Relaxed structures: Zr2V2B3

Biaxial strain was applied to Zr2V2B3 in the (010) plane. Positive strain is tensile. Indices refer to the conventional cell of the ordered crystal (C2/m). The atoms and the rest of the lattice relaxed, so that the only stress is the imposed one.

Zr2V2B3 (C2/m), -1% biaxial strain in the (010) plane, relaxed in r2SCAN (VASP):
{"group": "C2/m", "cell": {"a": 10.762, "b": 3.39, "c": 5.387, "beta": 105.67}, "sites": [["B", "2a", 0, 0, 0], ["B", "4i", 0.2423, 0.5, 0.2716], ["V", "4i", 0.1415, 0, 0.3492], ["Zr", "4i", 0.1125, 0.5, 0.834]]}

Zr2V2B3 (C2/m), -1% biaxial strain in the (010) plane, relaxed in PBEsol (VASP):
{"group": "C2/m", "cell": {"a": 10.619, "b": 3.372, "c": 5.33, "beta": 105.26}, "sites": [["B", "2a", 0, 0, 0], ["B", "4i", 0.2413, 0.5, 0.2697], ["V", "4i", 0.1403, 0, 0.3515], ["Zr", "4i", 0.1129, 0.5, 0.8325]]}

Zr2V2B3 (C2/m), +1% biaxial strain in the (010) plane, relaxed in r2SCAN (VASP):
{"group": "C2/m", "cell": {"a": 10.98, "b": 3.348, "c": 5.496, "beta": 105.67}, "sites": [["B", "2a", 0, 0, 0], ["B", "4i", 0.2448, 0.5, 0.2731], ["V", "4i", 0.143, 0, 0.3475], ["Zr", "4i", 0.1138, 0.5, 0.8392]]}

Zr2V2B3 (C2/m), +1% biaxial strain in the (010) plane, relaxed in PBEsol (VASP):
{"group": "C2/m", "cell": {"a": 10.834, "b": 3.328, "c": 5.438, "beta": 105.26}, "sites": [["B", "2a", 0, 0, 0], ["B", "4i", 0.2439, 0.5, 0.2712], ["V", "4i", 0.1416, 0, 0.3498], ["Zr", "4i", 0.1142, 0.5, 0.8378]]}

Zr2V2B3 (C2/m), +2% biaxial strain in the (010) plane, relaxed in r2SCAN (VASP):
{"group": "C2/m", "cell": {"a": 11.088, "b": 3.328, "c": 5.551, "beta": 105.67}, "sites": [["B", "2a", 0, 0, 0], ["B", "4i", 0.246, 0.5, 0.2737], ["V", "4i", 0.1439, 0, 0.3467], ["Zr", "4i", 0.1145, 0.5, 0.842]]}

Zr2V2B3 (C2/m), +2% biaxial strain in the (010) plane, relaxed in PBEsol (VASP):
{"group": "C2/m", "cell": {"a": 10.941, "b": 3.306, "c": 5.492, "beta": 105.26}, "sites": [["B", "2a", 0, 0, 0], ["B", "4i", 0.2452, 0.5, 0.2718], ["V", "4i", 0.1424, 0, 0.3491], ["Zr", "4i", 0.1149, 0.5, 0.8405]]}

Zr2V2B3 (C2/m), +2% biaxial strain in the (010) plane, other dimensions held, relaxed in r2SCAN (VASP):
{"group": "C2/m", "cell": {"a": 11.088, "b": 3.369, "c": 5.551, "beta": 105.67}, "sites": [["B", "2a", 0, 0, 0], ["B", "4i", 0.2458, 0.5, 0.2738], ["V", "4i", 0.1443, 0, 0.3462], ["Zr", "4i", 0.1143, 0.5, 0.8424]]}

Zr2V2B3 (C2/m), +2% biaxial strain in the (010) plane, other dimensions held, relaxed in PBEsol (VASP):
{"group": "C2/m", "cell": {"a": 10.941, "b": 3.35, "c": 5.492, "beta": 105.26}, "sites": [["B", "2a", 0, 0, 0], ["B", "4i", 0.245, 0.5, 0.2719], ["V", "4i", 0.1429, 0, 0.3484], ["Zr", "4i", 0.1147, 0.5, 0.8408]]}
